Relaxed structures from a DFT study of interstitial H in amorphous In-Ga-Zn oxide (In:Ga:Zn = 2:2:1)

They can include metastable forms and reference structures, such as a clean host or a free molecule. Learned potentials proposed many of the starting structures, and made any amorphous part.

A periodic cell (Ga28HIn28O98Zn14, charge +1), relaxed in r2SCAN:
169
Lattice="12.9176 0 0 0 12.9176 0 0 0 12.9176" pbc="T T T"
O 4.911 0.817 0.121
O 7.642 7.934 0.085
Ga 8.549 11.592 0.203
O 0.815 11.437 0.251
Ga 1.379 6.832 0.404
In 1.075 0.576 0.498
Ga 9.16 3.488 0.481
O 3.889 3.801 0.588
O 0.875 2.633 0.726
In 4.376 5.881 0.662
In 9.103 6.565 0.725
O 1.917 8.572 0.744
Ga 11.799 11.084 0.907
In 12.182 4.004 1.045
O 7.653 0.026 1.061
O 11.861 0.078 1.131
O 10.684 2.396 1.097
O 12.544 6.324 1.09
O 9.915 10.737 1.09
Ga 3.734 9.389 1.275
O 4.744 11.143 1.417
O 7.668 2.807 1.511
O 10.141 4.845 1.473
O 4.862 7.845 1.477
Zn 4.085 0.138 1.744
O 2.37 5.815 1.711
Ga 6.654 8.034 1.656
In 2.323 3.622 1.913
O 2.26 0.432 2.265
O 7.517 6.455 2.265
O 10.158 7.708 2.264
Zn 9.287 9.423 2.345
Zn 1.156 9.254 2.464
O 12.408 10.235 2.471
O 7.317 9.465 2.588
In 6.914 4.331 2.719
O 5.032 5.122 2.728
Ga 11.754 6.946 2.736
O 0.438 4.278 2.801
In 7.49 1.084 2.873
In 11.321 1.232 2.934
O 2.937 9.805 2.88
In 6.039 11.104 3.046
O 5.473 0.389 3.086
O 9.414 0.608 3.436
Zn 10.062 4.567 3.388
O 0.324 7.733 3.632
O 3.133 2.653 3.709
In 1.623 6.055 3.85
Ga 1.947 1.2 3.895
O 10.93 3 3.987
O 9.869 10.419 3.956
O 11.486 5.714 4.134
Zn 8.1 6.813 4.116
O 3.34 7.202 4.149
Ga 11.78 10.652 4.117
O 0.2 1.76 4.202
Zn 4.941 1.888 4.165
O 6.779 2.627 4.224
O 8.335 4.795 4.218
Ga 4.814 6.16 4.235
O 7.429 11.953 4.413
Ga 12.6 3.705 4.491
Ga 9.275 12.111 4.525
O 11.783 12.459 4.497
O 6.215 7.291 4.65
In 3.502 9.218 4.794
O 5.078 10.562 4.824
O 1.363 4.368 5.139
O 9.361 7.357 5.374
O 1.599 9.794 5.434
O 1.831 0.335 5.556
Zn 3.135 3.569 5.633
O 4.526 5.004 5.696
O 11.722 9.651 5.658
Ga 12.845 0.427 5.795
In 8.132 3.433 5.803
In 9.491 9.318 5.757
O 4.321 1.77 5.997
Zn 10.611 5.896 5.958
In 0.249 8.158 5.965
In 6.438 11.311 6.196
O 1.633 6.645 6.254
O 9.52 11.71 6.289
O 11.932 4.156 6.372
Ga 6.202 7.924 6.366
O 9.435 2.024 6.63
O 7.417 9.335 6.591
O 4.436 8.453 6.769
O 6.874 0.374 7.011
O 9.268 4.8 7.025
Ga 1.387 10.598 7.08
In 3.078 0.549 7.238
O 12.192 1.458 7.218
Ga 5.721 1.83 7.218
O 6.482 3.486 7.215
O 11.799 6.976 7.208
O 0.032 11.856 7.184
Ga 10.933 2.913 7.318
In 0.801 4.902 7.28
Ga 5.448 5.045 7.304
O 6.777 6.381 7.281
Zn 11.162 11.072 7.355
O 2.472 3.507 7.479
In 8.984 0.27 7.712
In 3.083 7.148 7.743
O 2.888 11.419 7.703
O 10.047 9.517 7.81
O 1.21 8.934 7.935
O 5.709 10.906 8.104
Ga 8.27 5.734 8.263
Ga 10.67 7.849 8.341
O 4.709 1.096 8.582
O 4.513 5.843 8.643
In 8.002 9.395 8.71
O 8.983 7.326 8.782
In 4.026 10.137 8.895
O 8.104 11.517 8.903
O 10.712 12.368 8.851
In 12.596 0.345 9.038
O 1.881 1.042 8.968
O 1.644 6.161 8.953
O 10.578 3.196 9.131
Ga 2.075 2.924 9.155
O 0.388 3.703 9.19
In 6.211 12.623 9.213
O 8.097 1.355 9.359
O 7.746 4.706 9.726
In 0.66 7.829 9.689
O 3.719 8.271 9.703
O 11.608 8.308 9.853
Zn 8.826 3.102 9.972
Zn 5.32 7.01 10.076
O 6.571 8.609 10.07
H 8.259 0.857 10.177
Zn 9.563 11.53 10.193
O 0.824 11.868 10.215
Ga 11.975 3.263 10.354
O 3.987 11.706 10.379
Ga 2.462 12.754 10.375
O 2.924 3.629 10.589
Zn 2.252 5.419 10.725
O 9.113 9.616 10.759
O 12.143 1.459 10.857
O 1.542 9.255 10.901
O 6.59 12.814 11.177
Ga 6.836 4.703 11.394
Ga 10.676 8.855 11.374
O 6.038 3.029 11.53
O 0.652 6.499 11.511
Ga 3.088 8.494 11.536
Ga 7.471 9.059 11.613
Ga 0.582 10.631 11.564
O 5.607 6 11.719
O 2.455 0.918 11.832
O 9.581 12.43 11.835
O 8.969 2.33 11.879
O 11.598 4.192 11.885
In 4.004 2.453 11.957
Zn 11.772 6.109 11.97
O 3.054 6.708 12.07
O 10.325 7.262 12.112
O 11.788 10.127 12.103
In 5.217 11.608 12.265
In 10.739 1.098 12.371
O 4.173 9.665 12.358
In 6.974 1.458 12.534
O 8.179 4.899 12.647
O 7.104 10.577 12.554

A periodic cell (Ga28HIn28O98Zn14, charge +1), relaxed in HSE06:
169
Lattice="12.9176 0 0 0 12.9176 0 0 0 12.9176" pbc="T T T"
O 4.91 0.814 0.111
O 7.664 7.951 0.093
O 0.791 11.454 0.244
Ga 8.56 11.613 0.191
Ga 1.38 6.83 0.406
In 1.086 0.571 0.538
Ga 9.153 3.49 0.47
O 3.861 3.809 0.592
In 4.369 5.879 0.661
In 9.111 6.562 0.714
O 1.93 8.568 0.733
O 0.867 2.615 0.772
Ga 11.795 11.095 0.91
O 7.689 0.079 1.021
O 11.858 0.09 1.142
O 10.671 2.391 1.085
In 12.175 3.984 1.05
O 12.553 6.315 1.093
O 9.912 10.763 1.097
Ga 3.754 9.381 1.283
O 4.774 11.133 1.431
O 7.666 2.841 1.512
O 10.145 4.839 1.456
O 4.876 7.837 1.461
O 2.368 5.813 1.711
Ga 6.666 8.023 1.655
Zn 4.114 0.129 1.752
In 2.311 3.626 1.924
O 10.166 7.711 2.24
O 2.282 0.415 2.283
O 7.531 6.447 2.254
Zn 9.288 9.426 2.337
Zn 1.157 9.258 2.455
O 12.411 10.252 2.475
O 7.31 9.46 2.585
In 6.918 4.341 2.731
O 5.049 5.131 2.725
Ga 11.748 6.938 2.728
In 7.497 1.117 2.83
O 0.432 4.285 2.795
In 11.303 1.213 2.943
O 2.948 9.777 2.883
O 5.514 0.383 3.086
In 6.031 11.081 3.081
O 9.387 0.592 3.444
Zn 10.064 4.549 3.372
O 0.319 7.723 3.625
O 3.133 2.647 3.706
In 1.613 6.064 3.831
Ga 1.951 1.196 3.902
O 10.948 2.987 3.96
O 9.865 10.414 3.964
O 11.468 5.71 4.12
Zn 8.091 6.8 4.119
Ga 11.771 10.663 4.116
O 0.209 1.761 4.208
Zn 4.953 1.875 4.174
O 6.791 2.626 4.215
O 8.341 4.782 4.218
Ga 4.809 6.15 4.24
O 3.332 7.182 4.155
Ga 12.607 3.702 4.483
O 7.408 11.883 4.459
Ga 9.233 12.091 4.524
O 11.8 12.469 4.487
O 6.214 7.271 4.654
In 3.496 9.193 4.799
O 5.055 10.547 4.84
O 1.365 4.399 5.12
O 9.355 7.378 5.358
O 1.612 9.778 5.451
O 1.835 0.347 5.571
Zn 3.127 3.576 5.629
O 11.728 9.652 5.647
O 4.537 4.992 5.695
Ga 12.85 0.434 5.795
In 8.128 3.434 5.806
In 9.495 9.32 5.763
Zn 10.601 5.908 5.942
O 4.318 1.75 6.001
In 0.253 8.164 5.981
In 6.408 11.271 6.226
O 1.63 6.659 6.286
O 9.539 11.717 6.28
O 11.949 4.144 6.364
Ga 6.202 7.904 6.369
O 9.428 2.033 6.639
O 7.409 9.32 6.616
O 4.433 8.408 6.74
O 6.87 0.348 7.018
O 9.261 4.803 7.01
Ga 1.379 10.6 7.081
O 12.185 1.453 7.222
Ga 5.721 1.811 7.211
O 6.473 3.47 7.2
O 11.788 6.981 7.185
O 0.033 11.863 7.178
In 3.08 0.535 7.251
Ga 10.936 2.915 7.312
In 0.803 4.915 7.271
Ga 5.452 5.038 7.304
O 6.781 6.366 7.279
Zn 11.165 11.072 7.344
O 2.458 3.531 7.475
In 8.984 0.26 7.693
O 2.871 11.418 7.719
In 3.094 7.145 7.754
O 10.051 9.507 7.805
O 1.152 8.957 7.943
O 5.667 10.91 8.127
Ga 8.275 5.728 8.26
Ga 10.68 7.843 8.338
O 4.717 1.071 8.57
O 4.525 5.855 8.638
In 8.019 9.372 8.718
O 8.996 7.316 8.771
O 10.705 12.369 8.834
O 8.101 11.494 8.886
In 12.58 0.347 9.032
O 1.885 1.057 8.97
O 1.647 6.186 8.96
In 3.99 10.181 8.958
Ga 2.07 2.939 9.148
O 10.582 3.227 9.119
O 0.391 3.723 9.189
In 6.232 12.618 9.196
O 8.116 1.338 9.348
O 7.739 4.698 9.717
In 0.67 7.846 9.697
O 3.713 8.3 9.715
O 11.613 8.281 9.853
Zn 8.832 3.097 9.959
Zn 5.317 7.024 10.094
O 6.601 8.602 10.081
H 8.289 0.847 10.162
Zn 9.564 11.526 10.18
O 0.804 11.9 10.227
Ga 11.975 3.273 10.342
O 3.938 11.722 10.424
Ga 2.435 12.792 10.4
O 2.923 3.626 10.586
Zn 2.256 5.427 10.722
O 12.107 1.468 10.831
O 9.129 9.611 10.757
O 1.537 9.277 10.903
O 6.565 12.809 11.156
Ga 6.839 4.703 11.392
Ga 10.687 8.844 11.37
O 6.025 3.035 11.545
O 0.664 6.521 11.518
Ga 3.067 8.506 11.565
Ga 7.489 9.069 11.62
Ga 0.565 10.648 11.559
O 5.61 5.991 11.728
O 9.6 12.434 11.822
O 2.434 0.946 11.859
O 8.961 2.33 11.871
O 11.637 4.186 11.888
In 3.993 2.465 11.972
Zn 11.79 6.102 11.985
O 3.064 6.715 12.07
O 10.341 7.26 12.119
O 11.784 10.126 12.104
In 5.217 11.61 12.272
In 10.737 1.106 12.366
O 4.167 9.678 12.369
In 6.967 1.454 12.491
O 7.119 10.598 12.538
O 8.201 4.906 12.618

A periodic cell (Ga28HIn28O98Zn14, charge -1), relaxed in r2SCAN:
169
Lattice="12.9176 0 0 0 12.9176 0 0 0 12.9176" pbc="T T T"
O 4.978 0.799 0.09
O 7.71 7.915 0.196
Ga 8.588 11.565 0.226
O 0.87 11.408 0.303
Ga 1.418 6.842 0.4
In 1.145 0.549 0.503
Ga 9.213 3.472 0.461
O 3.925 3.761 0.587
In 4.397 5.864 0.642
O 0.916 2.599 0.778
In 9.16 6.549 0.762
O 1.923 8.562 0.824
Ga 11.828 11.069 0.943
O 7.717 0.016 1.082
O 11.913 0.063 1.146
O 10.738 2.385 1.067
In 12.236 3.992 1.061
O 12.576 6.324 1.115
O 9.948 10.72 1.136
Ga 3.723 9.378 1.27
O 4.762 11.143 1.41
O 7.726 2.798 1.499
O 10.195 4.829 1.48
O 4.889 7.854 1.462
Zn 4.144 0.164 1.733
O 2.413 5.794 1.678
Ga 6.677 7.997 1.73
In 2.39 3.585 1.95
O 2.32 0.431 2.291
O 7.558 6.422 2.312
O 10.204 7.711 2.285
Zn 9.31 9.412 2.39
Zn 1.179 9.257 2.506
O 12.44 10.244 2.519
In 6.95 4.316 2.721
O 5.071 5.15 2.711
O 7.352 9.422 2.658
O 0.514 4.29 2.818
Ga 11.795 6.951 2.762
In 7.534 1.07 2.889
In 11.43 1.216 2.938
O 2.956 9.857 2.89
In 6.068 11.079 3.016
O 5.496 0.394 3.102
O 9.502 0.672 3.436
Zn 10.129 4.559 3.405
O 3.209 2.625 3.748
O 0.364 7.733 3.662
O 11.083 3.014 3.907
In 1.678 6.059 3.858
Ga 2.064 1.148 3.967
O 9.915 10.453 3.972
O 3.362 7.256 4.101
O 6.82 2.66 4.177
O 8.405 4.778 4.221
O 11.509 5.742 4.163
Ga 4.829 6.199 4.212
Zn 8.118 6.786 4.171
Ga 11.822 10.652 4.171
O 0.316 1.731 4.278
Zn 5.027 1.838 4.285
O 7.517 11.985 4.259
Ga 12.714 3.676 4.518
Ga 9.351 12.163 4.506
O 11.857 12.462 4.545
O 6.235 7.319 4.653
In 3.514 9.284 4.801
O 5.16 10.57 4.816
O 1.448 4.378 5.152
O 9.365 7.411 5.399
O 1.62 9.827 5.525
O 1.966 0.271 5.636
Zn 3.205 3.539 5.702
O 4.525 5.065 5.669
O 11.716 9.629 5.683
In 8.181 3.409 5.804
In 9.459 9.38 5.773
Ga 0.049 0.401 5.855
Zn 10.608 5.918 5.97
In 0.25 8.149 5.979
O 4.388 1.836 6.097
In 6.531 11.55 6.112
O 1.673 6.673 6.268
Ga 6.197 8.055 6.337
O 9.47 11.776 6.287
O 12.006 4.162 6.377
O 7.037 0.716 6.531
O 9.614 2.078 6.513
O 7.392 9.484 6.557
O 4.402 8.516 6.712
O 9.267 4.852 7.014
O 6.531 3.659 7.149
O 11.792 6.975 7.222
Ga 1.316 10.55 7.208
O 12.883 11.829 7.245
In 3.393 0.348 7.306
O 12.313 1.464 7.257
Ga 5.872 1.957 7.316
Ga 11.049 2.903 7.339
In 0.855 4.933 7.304
Ga 5.459 5.167 7.261
O 6.771 6.529 7.311
Zn 11.05 11.166 7.43
O 2.527 3.637 7.532
In 8.902 0.434 7.645
O 5.172 11.943 7.61
In 3.074 7.239 7.796
O 10.003 9.562 7.833
O 1.081 8.867 7.962
O 2.688 11.361 8.041
Ga 8.259 5.752 8.261
Ga 10.678 7.897 8.326
O 4.509 5.888 8.634
H 5.975 9.683 8.579
O 4.783 1.439 8.722
In 4.321 10.265 8.734
O 9.009 7.338 8.769
In 7.959 9.334 8.762
O 7.863 11.522 8.779
O 1.973 1.006 8.932
O 10.584 12.499 8.864
O 7.762 1.492 9.028
O 1.65 6.184 8.99
In 12.589 0.331 9.069
Ga 2.123 2.88 9.13
O 10.566 3.137 9.133
O 0.405 3.663 9.189
In 6.215 12.902 9.328
O 3.784 8.353 9.636
O 7.779 4.699 9.722
In 0.623 7.809 9.749
Zn 8.715 2.925 9.867
O 11.586 8.357 9.858
Zn 5.351 6.97 10.079
O 6.744 8.334 10.242
Zn 9.229 11.758 10.15
O 0.818 11.888 10.287
Ga 2.51 12.708 10.324
Ga 11.971 3.264 10.353
O 4.141 11.781 10.353
O 2.908 3.605 10.61
Zn 2.276 5.405 10.727
O 9.088 9.699 10.768
O 12.176 1.464 10.873
O 1.538 9.219 10.946
O 6.771 12.69 11.253
Ga 6.896 4.682 11.39
Ga 3.173 8.519 11.41
Ga 10.658 8.93 11.368
O 6.099 2.999 11.533
O 0.66 6.477 11.542
Ga 0.618 10.618 11.61
O 5.611 5.924 11.739
Ga 7.544 9.008 11.708
O 2.511 0.859 11.822
O 9.009 2.303 11.853
In 4.051 2.432 11.928
O 11.642 4.209 11.894
O 9.685 12.337 11.871
Zn 11.767 6.132 12.016
O 3.084 6.753 12.036
O 10.341 7.323 12.129
O 11.836 10.098 12.165
In 5.27 11.582 12.272
In 10.762 1.07 12.36
O 4.144 9.694 12.357
In 7.061 1.427 12.513
O 8.239 4.897 12.646
O 7.133 10.51 12.666

A periodic cell (Ga28HIn28O98Zn14, charge -1), relaxed in HSE06:
169
Lattice="12.9176 0 0 0 12.9176 0 0 0 12.9176" pbc="T T T"
O 4.968 0.801 0.088
O 7.722 7.937 0.19
Ga 8.594 11.588 0.22
O 0.838 11.431 0.288
Ga 1.416 6.844 0.405
In 1.146 0.55 0.536
Ga 9.198 3.476 0.466
O 3.897 3.774 0.589
In 4.391 5.863 0.643
O 0.908 2.588 0.805
In 9.157 6.55 0.75
O 1.929 8.557 0.831
Ga 11.824 11.083 0.946
O 7.745 0.069 1.046
O 10.726 2.385 1.063
In 12.224 3.975 1.064
O 12.583 6.32 1.121
O 9.943 10.749 1.144
O 11.906 0.077 1.161
Ga 3.731 9.361 1.28
O 4.781 11.13 1.421
O 7.723 2.83 1.517
O 10.195 4.83 1.464
O 4.898 7.84 1.456
Zn 4.157 0.148 1.736
O 2.408 5.792 1.681
Ga 6.683 7.994 1.718
In 2.372 3.593 1.948
O 2.329 0.414 2.304
O 7.564 6.421 2.295
O 10.204 7.716 2.263
Zn 9.307 9.419 2.381
Zn 1.178 9.262 2.511
O 12.44 10.26 2.521
O 7.338 9.426 2.645
In 6.953 4.325 2.736
O 5.086 5.153 2.712
O 0.502 4.292 2.808
Ga 11.784 6.947 2.754
In 7.532 1.093 2.857
O 2.971 9.827 2.902
In 11.405 1.198 2.952
O 5.522 0.392 3.092
In 6.047 11.06 3.052
O 9.473 0.653 3.445
Zn 10.131 4.542 3.386
O 3.195 2.626 3.729
O 0.353 7.724 3.661
In 1.664 6.067 3.824
O 11.095 3.002 3.891
Ga 2.06 1.145 3.971
O 9.903 10.451 3.981
O 11.489 5.739 4.147
O 3.351 7.228 4.109
Zn 5.022 1.854 4.245
O 6.828 2.655 4.182
O 8.409 4.773 4.217
Ga 4.825 6.189 4.219
Zn 8.106 6.783 4.164
Ga 11.808 10.669 4.166
O 0.324 1.739 4.292
O 7.48 11.951 4.303
Ga 12.723 3.674 4.51
Ga 9.301 12.144 4.506
O 11.877 12.475 4.533
O 6.234 7.3 4.658
In 3.511 9.251 4.814
O 5.141 10.553 4.84
O 1.451 4.416 5.126
O 9.36 7.432 5.37
O 1.635 9.8 5.542
O 1.97 0.277 5.641
Zn 3.194 3.552 5.686
O 4.548 5.045 5.671
O 11.722 9.637 5.669
In 8.19 3.431 5.808
In 9.469 9.377 5.78
Ga 0.059 0.407 5.857
Zn 10.598 5.942 5.951
In 0.251 8.156 6.001
O 4.365 1.805 6.061
In 6.511 11.513 6.148
O 1.668 6.687 6.316
Ga 6.199 8.037 6.341
O 9.492 11.786 6.282
O 12.038 4.152 6.371
O 9.613 2.105 6.521
O 7.041 0.68 6.596
O 7.396 9.466 6.568
O 4.398 8.44 6.676
O 9.265 4.869 7.005
O 6.534 3.635 7.137
Ga 5.835 1.949 7.239
O 11.772 6.986 7.201
Ga 1.319 10.553 7.206
O 12.898 11.839 7.233
In 3.396 0.33 7.318
O 12.305 1.456 7.265
Ga 11.066 2.913 7.335
In 0.867 4.941 7.299
Ga 5.475 5.156 7.261
O 6.784 6.511 7.307
Zn 11.071 11.151 7.411
O 2.521 3.641 7.519
In 8.944 0.436 7.626
O 5.174 11.942 7.643
In 3.099 7.216 7.811
O 10.011 9.553 7.826
O 0.995 8.905 7.976
O 2.704 11.347 8.021
Ga 8.269 5.754 8.267
Ga 10.682 7.895 8.332
H 5.905 9.62 8.509
O 4.534 5.887 8.633
O 4.821 1.44 8.69
O 9.008 7.343 8.767
In 7.963 9.33 8.762
In 4.314 10.296 8.808
O 7.864 11.482 8.78
O 10.602 12.476 8.844
O 2 1.014 8.938
O 1.655 6.202 9
In 12.576 0.326 9.065
O 7.906 1.412 9.108
Ga 2.137 2.887 9.123
O 10.595 3.186 9.122
O 0.429 3.672 9.193
In 6.282 0.018 9.278
O 7.782 4.695 9.72
O 3.759 8.356 9.653
In 0.636 7.825 9.752
Zn 8.757 2.94 9.869
O 11.588 8.312 9.871
Zn 5.35 6.991 10.097
Zn 9.25 11.757 10.132
O 6.736 8.383 10.239
Ga 11.992 3.27 10.347
O 0.803 11.908 10.285
O 4.072 11.758 10.397
Ga 2.487 12.735 10.355
O 2.924 3.603 10.605
Zn 2.272 5.406 10.732
O 9.105 9.691 10.769
O 12.141 1.466 10.851
O 1.524 9.232 10.963
O 6.7 12.698 11.224
Ga 6.896 4.68 11.391
Ga 3.153 8.524 11.433
Ga 10.665 8.914 11.37
O 6.086 3.005 11.55
O 0.671 6.494 11.549
Ga 0.594 10.634 11.6
O 5.617 5.923 11.744
Ga 7.556 9.033 11.706
O 2.489 0.883 11.847
O 9.001 2.312 11.866
In 4.042 2.44 11.948
O 11.685 4.202 11.896
O 9.678 12.359 11.859
Zn 11.783 6.126 12.029
O 3.088 6.755 12.048
O 10.354 7.316 12.142
O 11.821 10.105 12.161
In 5.255 11.582 12.272
In 10.751 1.084 12.359
O 4.144 9.689 12.372
In 7.054 1.417 12.466
O 8.247 4.904 12.631
O 7.143 10.543 12.645

A periodic cell (Ga28HIn28O98Zn14, charge +1), relaxed in r2SCAN:
169
Lattice="12.9176 0 0 0 12.9176 0 0 0 12.9176" pbc="T T T"
O 4.953 0.77 0.061
O 7.667 7.946 0.078
O 0.844 11.436 0.26
Ga 8.553 11.539 0.319
Ga 9.204 3.491 0.442
Ga 1.391 6.804 0.414
In 1.081 0.587 0.472
O 3.927 3.758 0.61
O 0.908 2.643 0.695
In 4.391 5.858 0.666
In 9.121 6.562 0.732
O 1.917 8.544 0.769
Ga 11.837 11.077 0.918
In 12.203 3.982 1.037
O 11.861 0.066 1.112
O 10.692 2.377 1.064
O 12.562 6.296 1.099
O 9.95 10.696 1.117
O 7.607 12.893 1.119
Ga 3.716 9.363 1.292
O 4.723 11.149 1.428
O 7.705 2.782 1.514
O 10.166 4.836 1.465
O 4.873 7.84 1.474
Ga 6.667 8.029 1.646
Zn 4.112 0.18 1.743
O 2.395 5.786 1.714
In 2.355 3.589 1.939
O 2.285 0.499 2.24
O 7.535 6.462 2.263
O 10.184 7.686 2.276
Zn 9.32 9.391 2.396
Zn 1.156 9.224 2.482
O 7.342 9.485 2.532
O 12.427 10.234 2.486
In 6.938 4.317 2.721
O 5.064 5.128 2.727
Ga 11.778 6.92 2.747
O 0.467 4.249 2.799
In 7.511 1.055 2.94
In 11.36 1.218 2.931
O 2.926 9.813 2.887
In 6.058 11.113 3.011
O 5.461 0.413 3.113
O 9.461 0.581 3.413
Zn 10.088 4.556 3.38
O 0.338 7.721 3.647
O 3.184 2.65 3.762
Ga 1.995 1.207 3.911
O 10.972 2.991 3.95
In 1.643 6.044 3.866
O 9.897 10.418 3.981
O 11.515 5.691 4.144
Zn 8.118 6.811 4.12
O 3.351 7.215 4.126
Ga 11.809 10.652 4.136
O 0.238 1.744 4.216
O 6.825 2.637 4.22
O 8.366 4.805 4.206
Ga 4.827 6.174 4.226
Zn 5 1.851 4.315
O 7.465 11.946 4.339
Ga 12.623 3.698 4.493
Ga 9.304 12.116 4.543
O 11.822 12.454 4.519
O 6.233 7.299 4.649
In 3.504 9.218 4.794
O 5.101 10.528 4.779
O 1.377 4.366 5.151
O 9.396 7.362 5.359
O 1.621 9.817 5.465
O 1.899 0.341 5.576
Zn 3.169 3.571 5.687
O 4.494 5.072 5.712
O 11.74 9.66 5.682
Ga 12.901 0.427 5.806
In 8.168 3.451 5.804
In 9.516 9.315 5.776
Zn 10.628 5.894 5.971
In 0.268 8.178 5.991
O 4.431 1.885 6.144
In 6.435 11.296 6.142
O 1.639 6.655 6.253
O 9.502 11.739 6.316
O 11.927 4.144 6.38
Ga 6.214 7.94 6.364
O 9.488 2.006 6.535
O 7.439 9.347 6.57
O 6.819 0.312 6.813
O 4.446 8.474 6.781
O 9.285 4.82 7.038
Ga 1.434 10.618 7.12
O 12.247 1.459 7.224
O 6.518 3.577 7.168
O 11.806 6.994 7.227
O 0.057 11.854 7.207
In 3.169 0.602 7.251
Ga 10.947 2.871 7.32
In 0.783 4.912 7.281
Ga 5.461 5.087 7.291
O 6.786 6.425 7.304
Zn 11.15 11.125 7.35
Ga 5.929 1.863 7.436
O 2.425 3.527 7.508
In 8.899 0.333 7.715
In 3.087 7.148 7.745
O 10.047 9.545 7.83
O 2.934 11.45 7.754
O 1.254 8.938 7.954
O 5.794 10.875 8.114
Ga 8.275 5.729 8.284
Ga 10.662 7.865 8.355
O 4.517 5.853 8.648
O 4.734 1.093 8.659
In 7.989 9.439 8.701
O 8.979 7.339 8.789
O 10.711 12.42 8.849
O 7.591 1.519 8.907
In 4.097 10.124 8.885
In 12.628 0.344 9.043
O 1.906 1.044 8.969
O 1.638 6.155 8.953
O 8.125 11.56 8.995
O 10.47 3.027 9.129
Ga 2.004 2.93 9.172
O 0.301 3.681 9.205
In 6.253 12.648 9.178
O 7.748 4.682 9.728
In 0.662 7.824 9.69
O 3.735 8.276 9.713
Zn 8.6 2.869 9.851
O 11.617 8.32 9.859
Zn 5.336 7.003 10.076
O 6.577 8.623 10.069
Zn 9.669 11.515 10.194
O 0.887 11.861 10.211
Ga 11.865 3.216 10.348
Ga 2.528 12.752 10.347
O 4.099 11.728 10.391
O 2.882 3.624 10.598
Zn 2.237 5.416 10.73
O 9.14 9.618 10.762
O 12.13 1.421 10.885
O 1.536 9.229 10.93
H 7.63 12.501 11.191
O 6.723 12.858 11.204
Ga 6.861 4.704 11.386
Ga 10.7 8.859 11.388
O 6.039 3.03 11.548
O 0.655 6.484 11.518
Ga 3.095 8.472 11.532
Ga 7.5 9.055 11.6
Ga 0.612 10.64 11.565
O 5.624 5.996 11.724
O 2.496 0.893 11.825
O 8.928 2.299 11.859
In 4.001 2.457 11.936
O 11.543 4.172 11.881
O 9.454 12.402 11.856
Zn 11.776 6.08 11.966
O 3.062 6.692 12.076
O 10.359 7.271 12.137
O 11.792 10.177 12.083
In 5.19 11.569 12.302
In 10.684 1.054 12.356
O 4.151 9.655 12.376
O 7.105 10.608 12.495
In 6.982 1.546 12.666
O 8.177 4.895 12.67
